Relaxed structures: Na(110) on TaN(001) (rock salt structure)

The metal film is strained to fit the substrate, and the learned potential PET-MAD placed it. DFT then relaxed the substrate's upper half and the film's two nearest planes, with the rest of the film rigid.

The substrate's slab alone (48 N and 48 Ta atoms), relaxed in r2SCAN+rVV10:
96
Lattice="-9.3063 0 0 -3.1021 -12.4084 0 0 0 29.5069" pbc="T T F"
N -10.866 -10.848 5.5
N -7.764 -10.848 5.5
N -4.662 -10.848 5.5
N -10.866 -7.746 5.5
N -7.764 -7.746 5.5
N -4.662 -7.746 5.5
N -7.764 -4.644 5.5
N -4.662 -4.644 5.5
N -1.56 -4.644 5.5
N -7.764 -1.541 5.5
N -4.662 -1.541 5.5
N -1.56 -1.541 5.5
Ta -9.315 -12.4 5.83
Ta -6.213 -12.4 5.83
Ta -3.111 -12.4 5.83
Ta -9.315 -9.298 5.83
Ta -6.213 -9.298 5.83
Ta -3.111 -9.298 5.83
Ta -9.315 -6.196 5.83
Ta -6.213 -6.196 5.83
Ta -3.111 -6.196 5.83
Ta -9.315 -3.094 5.83
Ta -6.213 -3.094 5.83
Ta -3.111 -3.094 5.83
Ta -10.857 -10.857 7.877
Ta -7.755 -10.857 7.877
Ta -4.653 -10.857 7.877
N -9.306 -9.306 7.877
N -6.204 -9.306 7.877
N -3.102 -9.306 7.877
Ta -10.857 -7.755 7.877
Ta -7.755 -7.755 7.877
Ta -4.653 -7.755 7.877
N -9.306 -6.204 7.877
N -6.204 -6.204 7.877
N -3.102 -6.204 7.877
Ta -7.755 -4.653 7.877
Ta -4.653 -4.653 7.877
Ta -1.551 -4.653 7.877
N -9.306 -3.102 7.877
N -6.204 -3.102 7.877
N -3.102 -3.102 7.877
Ta -7.755 -1.551 7.877
Ta -4.653 -1.551 7.877
Ta -1.551 -1.551 7.877
N -6.204 0 7.877
N -3.102 0 7.877
N 0 0 7.877
N -10.807 -10.7 10.05
N -7.808 -10.703 10.037
N -7.531 -7.749 10.042
N -7.981 -4.657 10.043
N -7.688 -1.687 10.038
Ta -9.297 -12.402 10.146
N -4.646 -11.086 10.051
Ta -6.042 -9.36 10.131
Ta -9.28 -9.112 10.126
N -11.014 -7.825 10.053
N -4.712 -7.633 10.06
N -1.484 -4.762 10.061
N -4.495 -4.584 10.056
Ta -6.231 -3.294 10.126
Ta -9.458 -3.037 10.136
N -4.701 -1.709 10.051
N -1.562 -1.317 10.052
Ta -6.376 -12.397 10.164
Ta -3.274 -9.335 10.159
Ta -9.307 -6.374 10.164
Ta -6.207 -6.031 10.159
Ta -2.929 -3.071 10.156
Ta -9.14 -0.008 10.165
Ta -3.096 -6.201 10.253
Ta -10.886 -10.919 12.124
Ta -7.743 -10.945 12.118
Ta -4.639 -10.869 12.124
Ta -7.797 -7.711 12.114
Ta -7.709 -4.689 12.115
Ta -7.781 -1.464 12.121
Ta -4.626 -1.495 12.124
Ta -1.563 -1.536 12.126
Ta -10.876 -7.677 12.161
Ta -4.607 -7.72 12.161
Ta -4.634 -4.729 12.162
Ta -1.592 -4.679 12.162
N -9.316 -9.309 12.315
N -6.227 -9.297 12.347
N -6.193 -3.096 12.318
N -3.066 -9.307 12.426
N -9.284 -3.11 12.361
N -3.135 -3.098 12.426
N -6.176 -12.403 12.509
N -9.308 -6.163 12.492
N -6.201 -6.241 12.492
N -6.206 -0.005 12.53
N -0.034 -0.003 12.52
N -3.099 -6.2 12.641

The strained film alone (36 Na atoms), relaxed in r2SCAN+rVV10:
36
Lattice="-9.3063 0 0 -3.1021 -12.4084 0 0 0 29.5069" pbc="T T F"
Na -10.35 -10.462 15.039
Na -4.407 -12.044 15.073
Na -6.873 -9.269 15.081
Na -3.547 -7.864 15.093
Na -9.402 -6.497 15.116
Na -5.957 -5.233 15.068
Na -2.6 -3.757 15.102
Na -8.378 -2.607 15.103
Na -4.991 -0.967 15.113
Na -7.965 -0.27 17.883
Na -7.645 -11.273 18.006
Na -4.2 -9.929 17.997
Na -10.087 -8.535 18.04
Na -6.657 -7.185 18.007
Na -3.206 -5.808 18.009
Na -9.092 -4.424 18.047
Na -5.606 -3.074 17.975
Na -2.164 -1.627 17.98
Na -4.81 -11.987 20.918
Na -10.669 -10.608 20.918
Na -7.223 -9.229 20.918
Na -3.776 -7.851 20.918
Na -9.635 -6.472 20.918
Na -6.189 -5.093 20.918
Na -2.742 -3.714 20.918
Na -8.601 -2.336 20.918
Na -5.154 -0.957 20.918
Na -7.74 -11.297 23.894
Na -4.293 -9.919 23.894
Na -10.152 -8.54 23.894
Na -6.706 -7.161 23.894
Na -3.259 -5.782 23.894
Na -9.118 -4.404 23.894
Na -5.671 -3.025 23.894
Na -2.225 -1.646 23.894
Na -8.084 -0.268 23.894

The substrate's slab alone (48 N and 48 Ta atoms), relaxed in r2SCAN+rVV10:
96
Lattice="-9.3063 0 0 -3.1021 -12.4084 0 0 0 29.5069" pbc="T T F"
N -10.866 -10.848 5.5
N -7.764 -10.848 5.5
N -4.662 -10.848 5.5
N -10.866 -7.746 5.5
N -7.764 -7.746 5.5
N -4.662 -7.746 5.5
N -7.764 -4.644 5.5
N -4.662 -4.644 5.5
N -1.56 -4.644 5.5
N -7.764 -1.541 5.5
N -4.662 -1.541 5.5
N -1.56 -1.541 5.5
Ta -9.315 -12.4 5.83
Ta -6.213 -12.4 5.83
Ta -3.111 -12.4 5.83
Ta -9.315 -9.298 5.83
Ta -6.213 -9.298 5.83
Ta -3.111 -9.298 5.83
Ta -9.315 -6.196 5.83
Ta -6.213 -6.196 5.83
Ta -3.111 -6.196 5.83
Ta -9.315 -3.094 5.83
Ta -6.213 -3.094 5.83
Ta -3.111 -3.094 5.83
Ta -10.857 -10.857 7.877
Ta -7.755 -10.857 7.877
Ta -4.653 -10.857 7.877
N -9.306 -9.306 7.877
N -6.204 -9.306 7.877
N -3.102 -9.306 7.877
Ta -10.857 -7.755 7.877
Ta -7.755 -7.755 7.877
Ta -4.653 -7.755 7.877
N -9.306 -6.204 7.877
N -6.204 -6.204 7.877
N -3.102 -6.204 7.877
Ta -7.755 -4.653 7.877
Ta -4.653 -4.653 7.877
Ta -1.551 -4.653 7.877
N -9.306 -3.102 7.877
N -6.204 -3.102 7.877
N -3.102 -3.102 7.877
Ta -7.755 -1.551 7.877
Ta -4.653 -1.551 7.877
Ta -1.551 -1.551 7.877
N -6.204 0 7.877
N -3.102 0 7.877
N 0 0 7.877
N -10.838 -10.846 10.06
N -7.736 -10.846 10.06
N -4.634 -10.846 10.06
N -10.838 -7.744 10.06
N -7.736 -7.744 10.06
N -4.634 -7.744 10.06
N -7.737 -4.642 10.06
N -4.634 -4.642 10.06
N -1.532 -4.642 10.06
N -7.736 -1.54 10.06
N -4.634 -1.54 10.06
N -1.532 -1.54 10.06
Ta -12.393 -12.398 10.206
Ta -9.291 -12.398 10.206
Ta -6.189 -12.398 10.206
Ta -9.291 -9.296 10.206
Ta -6.189 -9.296 10.206
Ta -3.087 -9.296 10.206
Ta -9.291 -6.194 10.206
Ta -6.189 -6.194 10.206
Ta -3.087 -6.194 10.206
Ta -9.291 -3.092 10.206
Ta -6.189 -3.092 10.206
Ta -3.087 -3.092 10.206
Ta -10.87 -10.862 12.168
Ta -7.767 -10.862 12.168
Ta -4.665 -10.862 12.168
Ta -10.87 -7.76 12.168
Ta -7.767 -7.76 12.168
Ta -4.665 -7.76 12.168
Ta -7.767 -4.658 12.168
Ta -4.665 -4.658 12.168
Ta -1.563 -4.658 12.168
Ta -7.767 -1.556 12.168
Ta -4.665 -1.556 12.168
Ta -1.563 -1.556 12.168
N -9.316 -9.31 12.517
N -6.214 -9.31 12.517
N -3.111 -9.31 12.517
N -9.316 -6.208 12.517
N -6.214 -6.208 12.517
N -3.112 -6.208 12.517
N -9.316 -3.106 12.517
N -6.214 -3.106 12.517
N -3.111 -3.106 12.517
N -6.214 -0.004 12.517
N -3.111 -0.004 12.517
N -0.009 -0.004 12.517

The strained film alone (36 Na atoms), relaxed in r2SCAN+rVV10:
36
Lattice="-9.3063 0 0 -3.1021 -12.4084 0 0 0 29.5069" pbc="T T F"
Na -4.808 -12.136 14.722
Na -10.667 -10.757 14.722
Na -7.221 -9.378 14.722
Na -3.774 -8 14.722
Na -9.633 -6.621 14.722
Na -6.187 -5.242 14.722
Na -2.74 -3.863 14.722
Na -8.599 -2.485 14.722
Na -5.153 -1.106 14.722
Na -7.74 -11.447 17.656
Na -4.293 -10.068 17.656
Na -10.152 -8.69 17.656
Na -6.706 -7.311 17.656
Na -3.259 -5.932 17.656
Na -9.118 -4.553 17.656
Na -5.672 -3.175 17.656
Na -2.225 -1.796 17.656
Na -8.084 -0.417 17.656
Na -4.809 -12.136 20.638
Na -10.669 -10.757 20.638
Na -7.222 -9.378 20.638
Na -3.775 -8 20.638
Na -9.634 -6.621 20.638
Na -6.188 -5.242 20.638
Na -2.741 -3.864 20.638
Na -8.601 -2.485 20.638
Na -5.154 -1.106 20.638
Na -7.739 -11.447 23.614
Na -4.292 -10.068 23.614
Na -10.152 -8.689 23.614
Na -6.705 -7.31 23.614
Na -3.258 -5.932 23.614
Na -9.117 -4.553 23.614
Na -5.671 -3.174 23.614
Na -2.224 -1.796 23.614
Na -8.084 -0.417 23.614
